Relaxed structures from a DFT study of interstitial Mo at the 1/2⟨111⟩ edge dislocation in Mo (Im-3m)

They can include metastable forms and reference structures, such as a clean host or a free molecule. Learned potentials proposed many of the starting structures, and made any amorphous part.

The defect in the perfect supercell (Mo217), relaxed in PBEsol with the first 40 atoms held:
217
Lattice="21.6841 0 0 10.8421 19.9182 3.8332 0 0 7.6665" pbc="T T T"
Mo 13.553 0 0
Mo 14.456 0 2.556
Mo 14.456 8.853 2.556
Mo 11.746 13.279 2.556
Mo 14.456 13.279 2.556
Mo 17.167 13.279 2.556
Mo 13.553 11.066 3.833
Mo 16.263 11.066 3.833
Mo 21.684 15.492 3.833
Mo 24.395 15.492 3.833
Mo 27.105 15.492 3.833
Mo 29.816 15.492 3.833
Mo 15.36 0 5.111
Mo 15.36 8.853 5.111
Mo 9.939 13.279 5.111
Mo 12.649 13.279 5.111
Mo 15.36 13.279 5.111
Mo 18.07 13.279 5.111
Mo 23.491 17.705 5.111
Mo 26.202 17.705 5.111
Mo 14.456 2.213 6.389
Mo 14.456 6.639 6.389
Mo 14.456 11.066 6.389
Mo 22.588 15.492 6.389
Mo 25.298 15.492 6.389
Mo 28.009 15.492 6.389
Mo 13.553 8.853 7.667
Mo 10.842 13.279 7.667
Mo 13.553 13.279 7.667
Mo 16.263 13.279 7.667
Mo 18.974 13.279 7.667
Mo 24.395 17.705 7.667
Mo 27.105 17.705 7.667
Mo 12.649 11.066 8.944
Mo 15.36 11.066 8.944
Mo 20.781 15.492 8.944
Mo 23.491 15.492 8.944
Mo 26.202 15.492 8.944
Mo 28.912 15.492 8.944
Mo 25.298 17.705 10.222
Mo 1.734 2.13 1.215
Mo 20.726 2.183 1.241
Mo 4.537 2.157 1.337
Mo 7.29 2.166 1.318
Mo 9.972 2.198 1.29
Mo 12.661 2.208 1.28
Mo 15.355 2.208 1.275
Mo 18.043 2.2 1.266
Mo 12.66 6.646 1.28
Mo 4.538 6.696 1.347
Mo 7.289 6.69 1.318
Mo 9.971 6.655 1.29
Mo 2.943 4.435 1.665
Mo 17.134 4.426 2.545
Mo 19.774 4.427 2.538
Mo 22.293 4.424 2.527
Mo 17.154 8.862 2.55
Mo 19.854 8.877 2.535
Mo 22.564 8.886 2.533
Mo 6.62 4.428 2.584
Mo 9.139 4.426 2.574
Mo 11.778 4.427 2.566
Mo 14.456 4.426 2.556
Mo 6.349 8.888 2.575
Mo 9.059 8.876 2.577
Mo 11.758 8.862 2.562
Mo 25.299 8.878 2.555
Mo 9.037 13.283 2.56
Mo 28.01 13.287 2.559
Mo 4.285 4.417 3.447
Mo 2.69 2.157 3.765
Mo 10.869 2.2 3.846
Mo 13.558 2.208 3.836
Mo 16.252 2.207 3.831
Mo 18.941 2.198 3.822
Mo 21.623 2.163 3.793
Mo 13.558 6.645 3.837
Mo 16.251 6.645 3.831
Mo 10.869 6.653 3.845
Mo 18.94 6.655 3.821
Mo 21.622 6.687 3.793
Mo 24.376 6.696 3.774
Mo 8.142 11.082 3.841
Mo 10.851 11.073 3.841
Mo 18.965 11.075 3.827
Mo 21.675 11.084 3.825
Mo 24.394 11.078 3.829
Mo 27.111 11.08 3.839
Mo 10.84 15.485 3.83
Mo 13.553 15.484 3.832
Mo 16.266 15.485 3.836
Mo 18.977 15.488 3.839
Mo 21.698 19.907 3.841
Mo 5.498 2.123 3.899
Mo 8.187 2.183 3.871
Mo 5.495 6.723 3.896
Mo 8.186 6.669 3.87
Mo 16.282 19.882 3.866
Mo 18.991 19.897 3.853
Mo 23.419 4.425 4.803
Mo 9.965 4.426 5.125
Mo 12.661 4.426 5.119
Mo 15.353 4.426 5.107
Mo 18.042 4.426 5.105
Mo 20.711 4.426 5.098
Mo 7.253 8.88 5.139
Mo 9.957 8.87 5.125
Mo 12.658 8.86 5.116
Mo 18.057 8.864 5.103
Mo 20.763 8.874 5.091
Mo 23.472 8.889 5.078
Mo 26.212 8.897 5.127
Mo 7.23 13.286 5.115
Mo 20.778 13.283 5.106
Mo 23.488 13.287 5.109
Mo 26.201 13.287 5.113
Mo 9.929 17.689 5.103
Mo 12.644 17.691 5.105
Mo 15.361 17.693 5.116
Mo 18.079 17.687 5.12
Mo 20.789 17.696 5.117
Mo 28.903 17.698 5.104
Mo 7.284 4.426 5.17
Mo 4.688 4.428 5.707
Mo 22.551 2.18 6.32
Mo 22.549 6.671 6.322
Mo 3.614 2.067 6.387
Mo 9.061 2.198 6.414
Mo 11.759 2.208 6.395
Mo 17.154 2.207 6.383
Mo 19.853 2.199 6.364
Mo 11.759 6.646 6.395
Mo 17.153 6.645 6.383
Mo 9.06 6.654 6.414
Mo 19.852 6.655 6.364
Mo 25.298 6.786 6.391
Mo 6.333 11.082 6.397
Mo 9.044 11.077 6.397
Mo 11.753 11.073 6.394
Mo 17.16 11.073 6.385
Mo 19.867 11.079 6.379
Mo 22.582 11.082 6.382
Mo 25.298 11.086 6.388
Mo 9.033 15.488 6.385
Mo 11.745 15.484 6.386
Mo 14.457 15.483 6.389
Mo 17.168 15.486 6.392
Mo 19.881 15.488 6.395
Mo 11.721 19.883 6.369
Mo 14.455 19.893 6.389
Mo 17.19 19.885 6.412
Mo 19.901 19.894 6.41
Mo 22.6 19.909 6.395
Mo 27.997 19.909 6.383
Mo 30.695 19.895 6.368
Mo 6.364 2.182 6.456
Mo 6.361 6.673 6.458
Mo 2.54 4.425 7.072
Mo 21.628 4.427 7.608
Mo 21.66 8.88 7.634
Mo 24.389 8.898 7.649
Mo 8.201 4.427 7.68
Mo 10.87 4.427 7.672
Mo 13.56 4.426 7.671
Mo 16.252 4.426 7.659
Mo 18.948 4.426 7.652
Mo 5.441 8.889 7.691
Mo 8.152 8.874 7.686
Mo 10.855 8.864 7.674
Mo 16.254 8.859 7.662
Mo 18.956 8.87 7.652
Mo 8.135 13.283 7.671
Mo 21.683 13.285 7.663
Mo 24.395 13.287 7.664
Mo 27.108 13.288 7.669
Mo 10.832 17.686 7.659
Mo 13.551 17.691 7.663
Mo 16.268 17.692 7.673
Mo 18.983 17.689 7.676
Mo 21.693 17.698 7.674
Mo 29.806 17.697 7.661
Mo 5.493 4.428 7.974
Mo 15.355 6.644 8.942
Mo 18.044 6.653 8.932
Mo 20.725 6.669 8.907
Mo 23.415 6.729 8.879
Mo 9.948 11.075 8.95
Mo 18.061 11.073 8.937
Mo 20.772 11.081 8.935
Mo 23.486 11.079 8.938
Mo 26.204 11.08 8.948
Mo 9.936 15.488 8.939
Mo 12.647 15.483 8.942
Mo 15.36 15.484 8.947
Mo 18.072 15.486 8.947
Mo 12.629 19.882 8.92
Mo 23.5 19.912 8.949
Mo 28.899 19.907 8.937
Mo 31.603 19.897 8.925
Mo 7.238 11.085 8.952
Mo 15.365 19.873 8.962
Mo 18.095 19.891 8.977
Mo 20.798 19.901 8.959
Mo 19.874 13.283 10.216
Mo 22.587 13.285 10.219
Mo 25.297 13.288 10.222
Mo 11.738 17.689 10.214
Mo 14.456 17.685 10.223
Mo 17.172 17.689 10.229
Mo 19.887 17.692 10.232
Mo 22.594 17.698 10.226
Mo 28.001 17.698 10.217
Mo 30.71 17.694 10.213
Mo 13.543 19.874 11.484
Mo 27.097 19.911 11.495
Mo 29.798 19.901 11.486
Mo 32.501 19.891 11.472

The defect in the perfect supercell (Mo217), relaxed in PBEsol with the first 36 atoms held:
217
Lattice="21.6841 0 0 10.8421 19.9182 3.8332 0 0 7.6665" pbc="T T T"
Mo 13.553 0 0
Mo 12.649 2.213 1.278
Mo 12.649 6.639 1.278
Mo 9.035 13.279 2.556
Mo 11.746 13.279 2.556
Mo 14.456 13.279 2.556
Mo 17.167 13.279 2.556
Mo 10.842 11.066 3.833
Mo 13.553 11.066 3.833
Mo 21.684 15.492 3.833
Mo 24.395 15.492 3.833
Mo 27.105 15.492 3.833
Mo 12.649 0 5.111
Mo 12.649 8.853 5.111
Mo 9.939 13.279 5.111
Mo 12.649 13.279 5.111
Mo 15.36 13.279 5.111
Mo 23.491 17.705 5.111
Mo 11.746 11.066 6.389
Mo 14.456 11.066 6.389
Mo 19.877 15.492 6.389
Mo 22.588 15.492 6.389
Mo 25.298 15.492 6.389
Mo 28.009 15.492 6.389
Mo 13.553 8.853 7.667
Mo 10.842 13.279 7.667
Mo 13.553 13.279 7.667
Mo 16.263 13.279 7.667
Mo 21.684 17.705 7.667
Mo 24.395 17.705 7.667
Mo 12.649 11.066 8.944
Mo 20.781 15.492 8.944
Mo 23.491 15.492 8.944
Mo 26.202 15.492 8.944
Mo 22.588 17.705 10.222
Mo 25.298 17.705 10.222
Mo 20.745 2.18 1.209
Mo 1.808 2.067 1.276
Mo 4.558 2.181 1.345
Mo 7.255 2.198 1.303
Mo 9.954 2.207 1.285
Mo 15.347 2.207 1.272
Mo 18.046 2.199 1.253
Mo 9.953 6.647 1.284
Mo 4.555 6.673 1.348
Mo 7.254 6.654 1.303
Mo 22.419 4.425 1.962
Mo 14.445 4.426 2.548
Mo 17.141 4.426 2.541
Mo 19.822 4.427 2.497
Mo 17.15 8.87 2.541
Mo 19.853 8.88 2.523
Mo 22.583 8.897 2.538
Mo 6.396 4.427 2.569
Mo 9.064 4.427 2.562
Mo 11.753 4.426 2.56
Mo 6.346 8.874 2.575
Mo 9.049 8.865 2.564
Mo 11.751 8.86 2.557
Mo 14.448 8.859 2.551
Mo 25.319 8.889 2.581
Mo 25.301 13.288 2.558
Mo 28.012 13.284 2.561
Mo 3.688 4.428 2.864
Mo 21.612 2.13 3.771
Mo 8.166 2.197 3.846
Mo 10.855 2.207 3.836
Mo 13.548 2.207 3.83
Mo 16.237 2.2 3.822
Mo 18.92 2.184 3.797
Mo 10.854 6.646 3.836
Mo 13.548 6.645 3.83
Mo 8.165 6.655 3.845
Mo 16.237 6.653 3.821
Mo 18.919 6.669 3.796
Mo 21.608 6.729 3.768
Mo 8.142 11.075 3.839
Mo 16.254 11.073 3.826
Mo 18.965 11.081 3.825
Mo 21.68 11.078 3.827
Mo 24.397 11.08 3.837
Mo 27.116 11.085 3.842
Mo 10.84 15.484 3.831
Mo 13.553 15.484 3.836
Mo 16.266 15.486 3.837
Mo 18.977 15.488 3.834
Mo 29.813 15.488 3.829
Mo 18.992 19.9 3.848
Mo 21.694 19.912 3.838
Mo 2.731 2.158 3.893
Mo 5.484 2.166 3.874
Mo 5.484 6.69 3.874
Mo 24.416 6.696 3.902
Mo 13.559 19.874 3.851
Mo 16.288 19.891 3.866
Mo 22.821 4.436 4.222
Mo 4.814 4.429 5.14
Mo 7.333 4.426 5.13
Mo 9.972 4.427 5.122
Mo 12.65 4.426 5.111
Mo 15.328 4.426 5.101
Mo 17.967 4.427 5.093
Mo 20.486 4.424 5.083
Mo 7.253 8.876 5.133
Mo 9.951 8.863 5.117
Mo 15.348 8.862 5.105
Mo 18.047 8.877 5.09
Mo 20.758 8.886 5.088
Mo 23.493 8.877 5.111
Mo 26.228 8.888 5.131
Mo 7.231 13.283 5.116
Mo 18.067 13.282 5.106
Mo 20.781 13.284 5.109
Mo 23.491 13.288 5.111
Mo 26.203 13.287 5.115
Mo 9.931 17.689 5.103
Mo 12.65 17.685 5.112
Mo 15.366 17.689 5.119
Mo 18.081 17.692 5.121
Mo 20.787 17.697 5.115
Mo 26.194 17.697 5.106
Mo 28.903 17.694 5.103
Mo 2.479 4.417 6.003
Mo 19.817 2.163 6.349
Mo 22.568 2.157 6.321
Mo 19.816 6.687 6.349
Mo 22.569 6.696 6.33
Mo 6.381 2.183 6.426
Mo 9.063 2.2 6.402
Mo 11.751 2.208 6.392
Mo 14.445 2.207 6.386
Mo 17.134 2.198 6.377
Mo 11.752 6.645 6.392
Mo 14.445 6.645 6.386
Mo 6.38 6.67 6.426
Mo 9.063 6.653 6.401
Mo 17.134 6.655 6.377
Mo 6.336 11.083 6.398
Mo 9.044 11.074 6.397
Mo 17.158 11.074 6.383
Mo 19.869 11.084 6.38
Mo 22.587 11.078 6.385
Mo 25.305 11.08 6.395
Mo 9.034 15.486 6.385
Mo 11.747 15.485 6.388
Mo 14.46 15.484 6.391
Mo 17.17 15.487 6.395
Mo 11.737 19.874 6.373
Mo 14.476 19.882 6.422
Mo 17.185 19.897 6.409
Mo 19.892 19.906 6.397
Mo 22.592 19.912 6.389
Mo 25.291 19.911 6.384
Mo 27.991 19.901 6.375
Mo 30.695 19.892 6.361
Mo 3.692 2.123 6.455
Mo 3.689 6.723 6.452
Mo 21.613 4.425 7.36
Mo 18.956 8.874 7.647
Mo 21.666 8.889 7.634
Mo 5.479 4.426 7.726
Mo 8.159 4.426 7.681
Mo 10.854 4.426 7.675
Mo 13.546 4.426 7.663
Mo 16.236 4.426 7.661
Mo 18.905 4.426 7.654
Mo 5.447 8.88 7.695
Mo 8.151 8.87 7.681
Mo 10.851 8.86 7.672
Mo 16.25 8.864 7.659
Mo 24.406 8.897 7.683
Mo 8.135 13.284 7.67
Mo 18.971 13.283 7.661
Mo 21.681 13.286 7.665
Mo 24.395 13.287 7.668
Mo 27.108 13.287 7.671
Mo 10.837 17.692 7.661
Mo 13.555 17.693 7.672
Mo 16.273 17.686 7.676
Mo 18.983 17.696 7.673
Mo 27.097 17.698 7.659
Mo 29.806 17.69 7.659
Mo 2.883 4.428 8.262
Mo 15.346 6.645 8.938
Mo 18.045 6.655 8.92
Mo 20.743 6.671 8.878
Mo 23.492 6.785 8.946
Mo 9.947 11.074 8.949
Mo 15.354 11.073 8.94
Mo 18.061 11.078 8.935
Mo 20.776 11.082 8.937
Mo 23.492 11.086 8.944
Mo 9.939 15.485 8.942
Mo 12.65 15.483 8.945
Mo 15.361 15.486 8.948
Mo 28.91 15.489 8.941
Mo 12.649 19.894 8.945
Mo 26.19 19.909 8.938
Mo 28.888 19.896 8.923
Mo 31.599 19.884 8.925
Mo 7.238 11.078 8.953
Mo 26.211 11.082 8.953
Mo 18.074 15.487 8.951
Mo 15.384 19.885 8.968
Mo 18.094 19.893 8.966
Mo 20.794 19.909 8.95
Mo 19.876 13.284 10.219
Mo 22.588 13.287 10.22
Mo 11.745 17.691 10.219
Mo 14.462 17.692 10.229
Mo 17.177 17.689 10.232
Mo 19.887 17.697 10.23
Mo 27.999 17.697 10.217
Mo 30.71 17.687 10.214
Mo 10.823 19.882 11.475
Mo 27.093 19.907 11.492
Mo 29.796 19.897 11.481
